Relaxed point defects in Cd4HgTe5 (I-4)

Each is one defect in a periodic cell, named by the atoms that it adds and removes. Nearby atoms may have rearranged, and its site needn't be the most stable one. Unless it was free, the lattice is the bulk crystal's, which may come from another functional.

One Te vacancy (Cd20Hg5Te24, charge -2), relaxed in r2SCAN+rVV10:
49
Lattice="0 10.3063 0 -10.3063 0 0 -5.1531 5.1531 16.2989" pbc="T T T"
Cd -2.055 4.169 0.056
Cd -8.271 6.192 0.072
Hg -0.148 10.221 0.129
Cd -4.047 8.257 0.232
Te -8.268 1.108 1.559
Te -4.113 3.095 1.678
Te -10.351 5.246 1.719
Te -6.248 7.267 1.768
Te -1.93 9.078 1.965
Cd -2.955 1.071 3.331
Cd -9.345 3.109 3.301
Cd -7.13 9.5 3.299
Hg -5.153 5.14 3.423
Cd -10.768 7.119 3.979
Te -11.231 1.946 5.034
Te -7.289 4.155 4.969
Te -3.064 6.23 4.958
Te -5.051 10.353 4.975
Hg -9.164 9.767 5.19
Cd -8.928 6.393 5.942
Cd -2.062 4.073 6.523
Cd -6.266 12.359 6.621
Cd -4.144 8.226 6.718
Te -6.492 7.191 7.906
Te -12.198 9.349 7.96
Te -8.417 11.224 8.024
Te -4.148 3.084 8.195
Te -10.328 5.177 8.186
Hg -5.294 5.279 9.617
Cd -11.453 7.304 9.71
Cd -7.238 9.284 9.668
Cd -3.068 11.205 9.695
Cd -9.255 13.327 9.675
Te -7.253 4.125 11.392
Te -13.478 6.197 11.387
Te -9.3 8.237 11.389
Te -5.185 10.282 11.388
Te -11.375 12.407 11.371
Cd -12.384 4.152 13.04
Cd -8.282 6.186 13.047
Hg -10.297 10.35 12.988
Cd -6.196 12.375 13.025
Cd -4.165 8.24 13.072
Te -10.285 5.098 14.743
Te -6.223 7.197 14.732
Te -12.375 9.317 14.672
Te -8.267 11.393 14.726
Te -14.444 13.406 14.687
Cd -11.304 7.253 16.285

One interstitial Te atom (Cd20Hg5Te26, charge -2), loosely relaxed in r2SCAN+rVV10:
51
Lattice="0 10.3063 0 -10.3063 0 0 -5.1531 5.1531 16.2989" pbc="T T T"
Cd -6.161 2.075 0.014
Cd -4.114 8.29 0.048
Te -4.132 3.356 1.483
Te -1.919 9.295 1.493
Te -6.221 7.25 1.603
Te -8.204 1.071 1.66
Te -10.275 5.242 1.709
Cd -2.769 1.355 2.813
Cd -9.193 3.161 3.295
Cd -7.117 9.346 3.349
Hg -5.223 5.245 3.351
Cd -11.328 7.36 3.356
Te -4.596 10.203 4.203
Te -11.266 2.094 4.836
Te -3.119 6.261 4.929
Te -7.14 4.048 5.004
Te -9.226 8.24 4.962
Cd -5.759 12.071 6.024
Cd -12.289 4.19 6.454
Cd -8.092 6.178 6.731
Hg -10.137 10.409 6.688
Cd -4.273 8.034 6.826
Te -6.534 9.586 7.007
Te -3.902 2.741 7.947
Te -12.35 9.228 8.12
Te -10.417 5.366 8.181
Te -8.58 12.025 8.331
Te -6.169 6.682 8.682
Hg -5.557 4.213 9.54
Cd -7.402 9.712 9.63
Cd -13.398 11.143 9.84
Cd -11.483 7.289 9.928
Cd -9.816 3.374 10.079
Te -13.586 6.043 11.292
Te -9.222 8.293 11.33
Te -5.252 10.271 11.417
Te -7.444 3.943 11.623
Te -11.612 12.33 11.675
Cd -4.109 8.153 12.91
Cd -8.145 6.285 12.999
Cd -12.38 4.345 13.106
Hg -10.272 10.232 13.053
Cd -6.152 12.294 13.139
Te -12.415 9.217 14.633
Te -10.219 5.221 14.67
Te -6.124 7.268 14.687
Te -8.27 11.363 14.714
Te -14.354 13.361 14.66
Hg -15.315 5.149 16.225
Cd -7.089 9.375 16.283
Cd -13.372 11.283 16.294

Hg in place of one Te atom (Cd20Hg6Te24, charge +2), relaxed in r2SCAN+rVV10:
50
Lattice="0 10.3063 0 -10.3063 0 0 -5.1531 5.1531 16.2989" pbc="T T T"
Cd -2.053 4.125 0.006
Te -8.345 1.022 1.594
Te -4.12 3.047 1.605
Te -10.255 5.127 1.643
Te -6.195 7.159 1.615
Te -2.054 9.333 1.645
Cd -1.306 7.077 3.027
Cd -6.94 9.424 2.983
Hg -5.064 5.117 3.206
Cd -9.256 3.062 3.277
Cd -3.175 11.321 3.295
Te -11.351 2.028 4.848
Te -7.222 4.206 4.829
Te -3.084 6.149 4.949
Te -5.231 10.318 4.963
Hg -9.59 8.083 5.149
Cd -6.215 2.177 6.491
Cd -2.08 4.041 6.547
Cd -4.167 8.224 6.497
Cd -8.143 5.92 6.793
Hg -10.517 10.693 6.92
Te -4.149 3.07 8.161
Te -10.373 5.12 8.201
Te -6.19 7.262 8.185
Te -12.444 9.206 8.203
Te -8.166 11.332 8.175
Hg -5.146 5.134 9.822
Cd -3.137 11.333 9.827
Cd -9.266 13.369 9.837
Cd -11.324 7.207 9.871
Cd -7.251 9.25 9.882
Te -7.231 4.14 11.421
Te -13.409 6.179 11.429
Te -5.17 10.286 11.431
Te -11.352 12.354 11.397
Te -9.297 8.246 11.471
Cd -12.334 4.125 13.026
Cd -4.126 8.236 13.048
Cd -6.212 12.363 13.009
Cd -8.262 6.177 13.075
Hg -10.316 10.341 13.084
Te -14.417 13.358 14.599
Te -10.321 5.149 14.702
Te -6.2 7.238 14.666
Te -12.384 9.269 14.672
Te -8.224 11.341 14.692
Hg -5.189 15.395 16.133
Cd -13.415 11.343 16.245
Cd -11.379 7.219 16.285
Cd -9.259 13.398 16.287

Hg in place of one Te atom (Cd20Hg6Te24, charge -2), relaxed in r2SCAN+rVV10:
50
Lattice="0 10.3063 0 -10.3063 0 0 -5.1531 5.1531 16.2989" pbc="T T T"
Cd -8.208 6.245 0.038
Cd -3.949 8.283 0.061
Hg -0.078 10.264 0.168
Te -8.197 1.22 1.486
Te -10.316 5.068 1.51
Te -6.084 7.253 1.599
Te -4.095 3.094 1.691
Te -1.964 9.113 1.896
Cd -6.872 9.59 3.025
Cd -9.368 3.07 3.314
Cd -2.895 1.096 3.366
Hg -5.284 5.11 3.364
Cd -11.214 6.757 3.601
Hg -9.066 8.491 4.085
Te -7.419 4.285 4.981
Te -3.255 6.14 5.012
Te -5.057 10.438 4.955
Te -11.151 1.853 5.08
Cd -9.477 6.222 5.864
Cd -6.309 2.162 6.535
Cd -2.111 3.95 6.468
Cd -4.195 8.294 6.708
Hg -9.33 8.88 6.952
Te -6.436 7.197 7.983
Te -12.279 9.404 8.021
Te -4.193 3.093 8.184
Te -8.302 11.408 8.197
Te -10.493 5.109 8.264
Hg -5.136 5.373 9.613
Cd -11.474 7.336 9.728
Cd -7.108 9.334 9.709
Cd -3.102 11.302 9.731
Cd -9.214 3.15 9.831
Te -9.259 8.263 11.319
Te -7.132 4.197 11.4
Te -11.376 12.451 11.383
Te -13.411 6.217 11.462
Te -5.116 10.307 11.465
Hg -10.28 10.355 12.902
Cd -8.251 6.223 12.988
Cd -6.153 12.42 13.018
Cd -12.351 4.161 13.092
Cd -14.431 8.245 13.124
Te -12.321 9.377 14.632
Te -8.233 11.377 14.621
Te -10.239 5.163 14.701
Te -6.209 7.166 14.703
Te -14.429 13.444 14.707
Cd -11.241 7.332 16.218
Cd -7.283 9.274 16.24

Hg in place of one Te atom (Cd20Hg6Te24, charge -4), relaxed in r2SCAN+rVV10:
50
Lattice="0 10.3063 0 -10.3063 0 0 -5.1531 5.1531 16.2989" pbc="T T T"
Hg -10.297 0.061 0.061
Cd -6.198 2.082 0.056
Cd -4.288 8.09 0.075
Cd -8.295 6.186 0.165
Te -2.302 9.545 1.485
Te -10.522 5.259 1.6
Te -8.304 1.198 1.692
Te -4.206 3.252 1.656
Te -6.379 7.433 1.807
Cd -3.128 1.253 3.35
Cd -9.437 3.288 3.318
Cd -11.275 7.804 3.263
Hg -5.326 5.315 3.464
Cd -7.658 9.533 3.692
Hg -8.91 7.138 4.345
Te -3.01 6.302 4.769
Te -5.106 10.227 4.891
Te -11.338 2.085 4.989
Te -7.194 3.842 5.011
Hg -9.905 9.571 5.587
Cd -12.308 4.261 6.425
Cd -8.053 6.148 6.638
Cd -3.961 8.249 6.573
Cd -6.124 12.149 6.674
Te -12.072 9.361 7.938
Te -4.028 3.105 8.127
Te -8.357 11.228 8.103
Te -10.243 5.131 8.203
Te -6.03 7.239 8.262
Cd -13.285 11.22 9.627
Cd -11.334 7.29 9.656
Cd -9.226 13.293 9.741
Hg -5.08 5.094 9.831
Cd -7.2 9.346 9.782
Te -7.212 4.084 11.43
Te -13.309 6.248 11.434
Te -9.28 8.239 11.391
Te -5.078 10.374 11.371
Te -11.364 12.403 11.393
Cd -8.333 6.138 13.006
Cd -4.115 8.301 13.018
Hg -10.358 10.321 13.032
Cd -12.376 4.141 13.057
Cd -6.153 12.353 13.088
Te -6.206 7.177 14.536
Te -10.34 5.14 14.717
Te -12.417 9.316 14.734
Te -8.25 11.321 14.665
Te -14.41 13.409 14.72
Cd -7.225 9.167 16.251

Hg in place of one Te atom (Cd20Hg6Te24, charge +1, atomic moments summing to 0.5 μB), loosely relaxed in r2SCAN+rVV10:
50
Lattice="0 10.3063 0 -10.3063 0 0 -5.1531 5.1531 16.2989" pbc="T T T"
Cd -6.255 2.061 0.014
Cd -4.12 8.234 0.047
Te -10.277 5.062 1.539
Te -8.368 1.013 1.628
Te -4.143 3.03 1.63
Te -6.224 7.156 1.66
Te -2.067 9.259 1.742
Cd -6.943 9.437 3.036
Cd -1.14 6.996 3.101
Cd -9.341 3.073 3.299
Hg -5.063 5.115 3.269
Cd -3.103 11.357 3.353
Te -7.204 4.089 4.827
Te -11.347 2.065 4.948
Hg -9.445 7.982 4.927
Te -3.083 6.202 4.951
Te -5.203 10.313 4.984
Hg -10.08 10.24 6.47
Cd -6.22 2.107 6.586
Cd -2.091 4.091 6.563
Cd -4.113 8.251 6.596
Cd -8.182 5.898 6.666
Te -6.265 7.275 8.125
Te -12.367 9.354 8.138
Te -4.154 3.118 8.189
Te -10.386 5.223 8.193
Te -8.223 11.435 8.265
Cd -9.333 3.16 9.847
Hg -5.21 5.191 9.8
Cd -11.413 7.326 9.813
Cd -7.259 9.31 9.839
Cd -3.143 11.343 9.816
Te -7.249 4.156 11.448
Te -13.426 6.19 11.418
Te -9.302 8.234 11.433
Te -11.384 12.39 11.424
Te -5.174 10.284 11.452
Hg -10.307 10.331 13.028
Cd -6.227 12.361 13.019
Cd -12.358 4.159 13.052
Cd -8.286 6.193 13.08
Cd -14.436 8.232 13.068
Te -14.446 13.389 14.618
Te -10.319 5.145 14.735
Te -6.206 7.206 14.677
Te -12.367 9.273 14.672
Te -8.259 11.353 14.698
Cd -13.411 11.357 16.234
Hg -5.262 15.371 16.232
Cd -7.275 9.246 16.272

Hg in place of one Te atom (Cd20Hg6Te24, charge -1, atomic moments summing to 0.5 μB), relaxed in r2SCAN+rVV10:
50
Lattice="0 10.3063 0 -10.3063 0 0 -5.1531 5.1531 16.2989" pbc="T T T"
Cd -8.241 6.215 0.035
Hg -10.319 0.025 0.08
Te -10.355 5.108 1.549
Te -8.249 1.176 1.633
Te -6.133 7.274 1.582
Te -2.157 9.35 1.633
Te -4.147 3.135 1.676
Cd -1.229 7.129 3.132
Cd -7.006 9.466 3.168
Hg -5.224 5.204 3.325
Cd -2.961 1.182 3.369
Cd -9.446 3.128 3.366
Hg -9.205 8.161 4.131
Te -7.367 4.302 4.941
Te -3.118 6.166 4.949
Te -5.096 10.45 4.945
Te -11.165 1.783 5.082
Cd -12.286 3.982 6.397
Cd -4.08 8.319 6.548
Cd -6.293 2.171 6.56
Cd -8.34 6.276 6.731
Hg -9.548 8.785 6.942
Te -4.113 3.115 8.098
Te -12.281 9.388 8.059
Te -8.363 11.356 8.071
Te -10.413 5.098 8.24
Te -6.124 7.268 8.195
Cd -11.47 7.284 9.731
Cd -7.182 9.428 9.732
Cd -3.098 11.344 9.725
Hg -5.106 5.15 9.763
Cd -9.273 13.348 9.802
Te -9.272 8.253 11.297
Te -7.205 4.129 11.392
Te -5.125 10.347 11.426
Te -11.384 12.396 11.417
Te -13.41 6.21 11.467
Cd -8.254 6.221 12.961
Hg -10.313 10.279 12.951
Cd -6.167 12.402 13.047
Cd -12.38 4.136 13.069
Cd -4.142 8.279 13.071
Te -10.307 5.224 14.634
Te -6.217 7.202 14.647
Te -8.255 11.342 14.613
Te -12.365 9.328 14.663
Te -14.437 13.432 14.709
Cd -7.289 9.255 16.248
Cd -9.262 13.434 16.203
Cd -11.328 7.274 16.289

Hg in place of one Te atom (Cd20Hg6Te24, charge -3, atomic moments summing to 0.5 μB), relaxed in r2SCAN+rVV10:
50
Lattice="0 10.3063 0 -10.3063 0 0 -5.1531 5.1531 16.2989" pbc="T T T"
Cd -6.241 2.079 0.031
Cd -8.303 6.222 0.13
Cd -4.263 8.154 0.076
Hg -10.298 10.321 0.084
Te -4.207 3.249 1.593
Te -2.222 9.412 1.578
Te -8.271 1.104 1.71
Te -10.497 5.354 1.665
Te -6.383 7.475 1.782
Cd -3.086 1.261 3.246
Cd -9.43 3.252 3.216
Hg -5.394 5.304 3.306
Cd -11.434 7.668 3.579
Cd -7.5 9.586 3.885
Hg -8.837 7.159 4.384
Te -11.347 2.146 4.926
Te -7.158 3.764 4.909
Te -3.204 6.202 4.869
Te -4.962 10.295 4.95
Hg -10.054 9.682 5.266
Cd -12.334 4.222 6.486
Cd -7.973 5.901 6.608
Cd -3.965 8.254 6.648
Cd -6.098 12.162 6.728
Te -12.041 9.367 7.93
Te -8.394 11.208 8.009
Te -4.035 3.108 8.2
Te -10.238 5.149 8.178
Te -6.106 7.247 8.232
Cd -13.272 11.199 9.649
Cd -11.307 7.317 9.672
Cd -9.217 13.272 9.693
Hg -5.101 5.15 9.849
Cd -7.252 9.374 9.761
Te -7.237 4.102 11.412
Te -13.307 6.265 11.42
Te -9.264 8.245 11.427
Te -5.103 10.349 11.353
Te -11.343 12.403 11.38
Cd -12.366 4.147 13.032
Cd -4.135 8.296 13.03
Hg -10.352 10.331 13.04
Cd -6.168 12.361 13.045
Cd -8.281 6.156 13.05
Te -6.187 7.202 14.626
Te -10.334 5.153 14.707
Te -12.426 9.339 14.725
Te -8.258 11.36 14.667
Te -14.423 13.421 14.672
Cd -7.197 9.266 16.281

Cd in place of one Te atom (Cd21Hg5Te24, charge +2), relaxed in r2SCAN+rVV10:
50
Lattice="0 10.3063 0 -10.3063 0 0 -5.1531 5.1531 16.2989" pbc="T T T"
Te -8.3 1.089 1.566
Te -4.115 3.101 1.608
Te -10.258 5.155 1.608
Te -6.207 7.19 1.631
Te -2.087 9.339 1.582
Cd -1.202 7.144 3.044
Cd -7.073 9.389 3.051
Hg -5.046 5.182 3.23
Cd -3.19 11.33 3.242
Cd -9.281 3.109 3.264
Cd -9.714 9.106 4.358
Te -11.37 2.038 4.839
Te -7.19 4.171 4.815
Te -3.016 6.187 4.916
Te -5.214 10.297 4.906
Cd -6.164 2.131 6.468
Cd -2.077 4.081 6.542
Cd -4.146 8.223 6.466
Cd -8.066 5.836 6.826
Hg -10.456 10.62 6.869
Te -4.137 3.088 8.146
Te -10.359 5.15 8.171
Te -6.153 7.269 8.173
Te -12.422 9.214 8.156
Te -8.162 11.363 8.155
Hg -5.13 5.15 9.83
Cd -11.31 7.229 9.839
Cd -7.244 9.267 9.843
Cd -3.108 11.336 9.79
Cd -9.286 13.388 9.817
Te -7.223 4.13 11.399
Te -13.385 6.201 11.414
Te -9.279 8.252 11.443
Te -5.162 10.315 11.397
Te -11.347 12.357 11.394
Cd -12.35 4.129 13.017
Cd -8.244 6.173 13.047
Cd -4.13 8.259 13.017
Cd -6.203 12.367 13.018
Hg -10.302 10.331 13.067
Te -6.193 7.251 14.642
Te -12.382 9.285 14.648
Te -14.418 13.382 14.614
Te -10.318 5.165 14.667
Te -8.232 11.35 14.683
Hg -5.168 5.135 16.157
Cd -13.39 11.352 16.239
Cd -11.322 7.253 16.255
Cd -7.202 9.285 16.289
Cd -9.323 13.392 16.26

Cd in place of one Te atom (Cd21Hg5Te24, charge +4), relaxed in r2SCAN+rVV10:
50
Lattice="0 10.3063 0 -10.3063 0 0 -5.1531 5.1531 16.2989" pbc="T T T"
Cd -8.192 6.148 0.024
Cd -2.066 4.085 0.064
Te -8.201 1.177 1.526
Te -2.202 9.3 1.513
Te -10.256 5.112 1.621
Te -4.11 3.072 1.698
Te -6.152 7.137 1.678
Cd -6.707 9.55 2.828
Cd -10.478 10.624 2.832
Cd -1.524 6.966 2.853
Hg -5.052 5.132 3.346
Cd -9.219 3.237 3.392
Cd -3.289 11.31 3.372
Te -7.159 4.186 4.939
Te -11.322 1.979 4.953
Te -3.025 6.148 4.986
Te -5.238 10.26 5.026
Cd -6.169 2.127 6.548
Cd -4.139 8.182 6.542
Cd -12.418 4.145 6.699
Cd -8.021 5.778 7.014
Hg -10.46 10.637 7.144
Te -4.112 3.006 8.212
Te -12.444 9.163 8.239
Te -10.335 5.078 8.268
Te -6.108 7.239 8.27
Te -8.106 11.348 8.257
Hg -5.095 5.096 9.845
Cd -11.31 7.173 9.892
Cd -7.21 9.235 9.916
Cd -13.396 11.274 9.878
Cd -9.244 13.343 9.915
Te -7.166 4.092 11.443
Te -11.33 12.328 11.442
Te -13.392 6.167 11.454
Te -9.269 8.203 11.457
Te -5.144 10.277 11.463
Cd -12.347 4.11 12.997
Cd -8.219 6.129 13.01
Cd -14.416 8.219 13.039
Hg -10.294 10.277 13.026
Cd -6.175 12.334 13.032
Te -10.295 5.131 14.636
Te -6.232 7.284 14.641
Te -14.343 13.263 14.626
Te -12.38 9.293 14.654
Te -8.182 11.232 14.659
Hg -5.131 5.108 15.837
Cd -9.513 13.193 16.031
Cd -11.088 7.345 16.083

Cd in place of one Te atom (Cd21Hg5Te24, charge -2), relaxed in r2SCAN+rVV10:
50
Lattice="0 10.3063 0 -10.3063 0 0 -5.1531 5.1531 16.2989" pbc="T T T"
Cd -8.236 6.227 0.027
Cd -4.116 8.244 0.074
Hg -0.077 10.3 0.107
Te -8.201 1.191 1.467
Te -10.352 5.146 1.546
Te -4.147 3.151 1.681
Te -6.243 7.314 1.705
Te -2.051 9.181 1.786
Cd -9.354 3.087 3.249
Cd -3.063 1.096 3.326
Cd -7.261 9.478 3.272
Hg -5.305 5.179 3.406
Cd -11.131 7.085 3.492
Cd -9.697 9.456 4.485
Te -3.151 6.142 4.919
Te -5.153 10.357 4.942
Te -11.213 1.833 4.962
Te -7.435 4.267 4.98
Cd -9.46 6.334 5.591
Cd -6.306 2.128 6.54
Cd -2.086 3.981 6.491
Cd -4.109 8.243 6.664
Hg -9.066 8.665 7.123
Te -6.312 7.175 8.032
Te -12.206 9.405 7.952
Te -10.364 5.128 8.121
Te -4.176 3.078 8.161
Te -8.314 11.41 8.196
Cd -11.423 7.293 9.625
Hg -5.064 5.329 9.676
Cd -7.065 9.346 9.71
Cd -3.073 11.261 9.677
Cd -9.223 3.176 9.803
Te -9.249 8.252 11.282
Te -11.378 12.456 11.348
Te -7.134 4.194 11.394
Te -13.337 6.244 11.45
Te -5.095 10.344 11.458
Hg -10.291 10.34 12.858
Cd -8.254 6.225 12.975
Cd -6.194 12.421 13.038
Cd -12.356 4.148 13.073
Cd -14.424 8.259 13.092
Te -12.323 9.384 14.618
Te -8.289 11.377 14.634
Te -10.254 5.167 14.682
Te -6.219 7.212 14.674
Te -14.44 13.443 14.691
Cd -11.256 7.327 16.206
Cd -7.285 9.294 16.26

Cd in place of one Te atom (Cd21Hg5Te24, charge -4), loosely relaxed in r2SCAN+rVV10:
50
Lattice="0 10.3063 0 -10.3063 0 0 -5.1531 5.1531 16.2989" pbc="T T T"
Cd -4.282 8.029 0.029
Hg -10.241 0.071 0.112
Cd -6.176 2.05 0.099
Cd -8.227 6.13 0.132
Te -2.349 9.618 1.409
Te -10.479 5.193 1.528
Te -4.225 3.289 1.697
Te -8.264 1.142 1.767
Te -6.352 7.383 1.793
Cd -11.221 7.801 2.935
Cd -9.436 3.268 3.315
Cd -3.181 1.26 3.369
Hg -5.303 5.383 3.612
Cd -7.719 9.287 3.681
Cd -9.306 7.201 4.645
Te -2.916 6.39 4.72
Te -5.189 10.214 4.864
Te -11.383 2.132 4.991
Te -7.224 3.895 5.032
Hg -9.817 9.815 5.606
Cd -12.256 4.359 6.408
Cd -3.922 8.309 6.532
Cd -8.016 6.197 6.684
Cd -6.114 12.175 6.657
Te -12.047 9.4 7.93
Te -4 3.127 8.08
Te -8.321 11.248 8.129
Te -10.218 5.119 8.256
Te -5.951 7.239 8.256
Cd -11.372 7.291 9.637
Cd -13.309 11.233 9.609
Hg -5.081 5.044 9.826
Cd -7.188 9.308 9.765
Cd -9.254 13.271 9.792
Te -7.209 4.086 11.437
Te -13.333 6.241 11.425
Te -9.278 8.213 11.363
Te -5.091 10.382 11.362
Te -11.396 12.385 11.427
Cd -8.328 6.141 13.015
Cd -4.131 8.311 13.002
Hg -10.359 10.278 12.997
Cd -12.396 4.154 13.077
Cd -6.135 12.367 13.099
Te -6.18 7.143 14.542
Te -8.236 11.271 14.63
Te -10.334 5.123 14.72
Te -12.389 9.249 14.71
Te -14.401 13.396 14.752
Cd -7.269 9.101 16.243

Cd in place of one Te atom (Cd21Hg5Te24, charge -1, atomic moments summing to 0.5 μB), relaxed in r2SCAN+rVV10:
50
Lattice="0 10.3063 0 -10.3063 0 0 -5.1531 5.1531 16.2989" pbc="T T T"
Hg -0.073 0.078 0
Cd -2.069 4.237 0.048
Cd -8.256 6.262 0.032
Te -8.246 1.213 1.497
Te -4.174 3.21 1.624
Te -2.182 9.346 1.563
Te -10.347 5.35 1.683
Te -6.25 7.349 1.697
Cd -3.12 1.14 3.235
Cd -9.395 3.181 3.214
Hg -5.153 5.284 3.336
Cd -7.298 9.457 3.296
Cd -11.198 7.488 3.407
Cd -9.821 9.719 4.38
Te -11.278 1.918 4.881
Te -7.267 4.131 4.874
Te -2.972 6.175 4.884
Te -5.127 10.317 4.901
Cd -12.338 4.024 6.494
Cd -4.033 8.228 6.53
Cd -6.281 12.315 6.56
Cd -8.19 5.936 6.775
Hg -9.567 8.337 6.846
Te -12.247 9.382 7.995
Te -8.451 11.256 7.96
Te -4.14 3.044 8.108
Te -6.099 7.205 8.18
Te -10.384 5.004 8.29
Cd -7.247 9.379 9.65
Cd -11.439 7.287 9.685
Cd -3.086 11.271 9.726
Hg -5.079 5.108 9.786
Cd -9.215 13.21 9.795
Te -9.286 8.243 11.304
Te -7.214 4.125 11.391
Te -13.393 6.232 11.439
Te -5.197 10.341 11.362
Te -11.385 12.377 11.399
Cd -12.381 4.14 13.031
Cd -8.245 6.227 12.979
Cd -4.175 8.302 13.019
Hg -10.306 10.288 12.96
Cd -6.187 12.389 13.044
Te -10.326 5.23 14.614
Te -12.419 9.391 14.623
Te -8.29 11.383 14.647
Te -6.247 7.32 14.656
Te -14.451 13.461 14.672
Cd -11.314 7.346 16.198
Cd -9.375 13.444 16.252

One interstitial Cd atom (Cd41Hg10Te50, charge +2), relaxed in r2SCAN+rVV10:
101
Lattice="-10.3063 10.3063 6.5196 5.1531 15.4594 3.2598 -10.3063 0 -13.0391" pbc="T T T"
Cd -9.319 3.104 -9.788
Cd -11.355 7.227 -9.798
Cd -7.245 9.292 -9.774
Te -13.393 6.194 -8.155
Te -9.283 8.226 -8.172
Te -15.436 10.288 -8.157
Te -5.161 10.32 -8.182
Te -11.327 12.347 -8.186
Te -7.228 14.402 -8.162
Te -7.272 4.091 -8.108
Cd -12.382 14.427 -6.66
Hg -10.294 10.289 -6.55
Cd -16.669 12.284 -6.649
Cd -8.109 16.57 -6.647
Cd -6.193 2.043 -6.493
Cd -8.28 6.198 -6.515
Cd -14.436 8.225 -6.517
Cd -6.167 12.371 -6.528
Cd -4.213 8.402 -6.389
Te -4.15 3.09 -4.866
Te -10.315 5.155 -4.886
Te -6.218 7.193 -4.878
Te -12.352 9.246 -4.918
Te -18.585 11.333 -4.861
Te -8.23 11.316 -4.921
Te -14.472 13.372 -4.928
Te -4.12 13.383 -4.897
Te -10.302 15.481 -4.905
Te -6.193 17.53 -4.864
Te -16.513 17.581 -4.94
Te -12.392 19.627 -4.919
Cd -11.367 7.197 -3.262
Cd -7.187 9.295 -3.262
Cd -13.427 11.206 -3.256
Cd -9.168 13.349 -3.256
Hg -5.125 15.448 -3.271
Hg -15.679 15.519 -3.279
Cd -11.32 17.665 -3.252
Cd -7.222 19.611 -3.259
Cd -13.408 21.679 -3.275
Cd -3.088 1.067 -3.222
Hg -5.15 5.164 -3.211
Cd -3.088 11.347 -3.249
Cd -12.394 14.393 -3.218
Te -9.262 8.22 -1.681
Te -1.039 2.078 -1.605
Te -7.235 4.121 -1.635
Te -3.091 6.198 -1.613
Te -15.488 10.295 -1.612
Te -5.149 10.307 -1.635
Te -11.316 12.318 -1.586
Te -1.04 12.379 -1.628
Te -7.2 14.449 -1.617
Te -13.434 16.532 -1.603
Te -3.097 16.49 -1.616
Te -9.256 18.568 -1.61
Te -11.354 22.687 -1.645
Cd -2.081 4.135 0.012
Cd -8.243 6.178 -0.011
Cd -4.136 8.252 0.003
Hg -0.013 10.312 -0.007
Cd -6.167 12.369 -0.029
Cd -2.064 14.43 0.005
Cd -8.233 16.503 0.013
Cd -4.13 18.557 -0.009
Hg -10.307 20.653 -0.005
Cd -12.378 24.723 -0.002
Cd -12.365 14.434 0.133
Hg -10.135 9.957 0.293
Te -0.021 5.16 1.632
Te -6.21 7.244 1.61
Te -2.076 9.274 1.618
Te 2.052 11.337 1.629
Te -4.126 13.392 1.618
Te -0.003 15.466 1.62
Te -6.189 17.549 1.625
Te -12.353 19.593 1.643
Te -8.242 21.637 1.642
Te -12.434 9.271 1.67
Te -8.208 11.391 1.669
Te -10.284 15.486 1.656
Cd -3.093 11.336 3.231
Cd 1.025 13.406 3.225
Hg -5.157 15.467 3.212
Hg 5.141 15.451 3.247
Cd -1.039 17.521 3.229
Cd -9.297 23.679 3.246
Hg -5.153 5.211 3.253
Cd -7.207 9.283 3.268
Cd -9.305 13.422 3.298
Cd -11.35 17.533 3.284
Cd -7.218 19.582 3.28
Te -7.22 14.465 4.882
Te -3.112 16.525 4.86
Te -9.281 18.555 4.889
Te 0.99 18.576 4.877
Te -5.163 20.652 4.877
Cd -8.285 16.498 6.523
Cd -4.124 18.593 6.479
Cd -6.202 22.674 6.539
Te -4.13 23.722 8.129
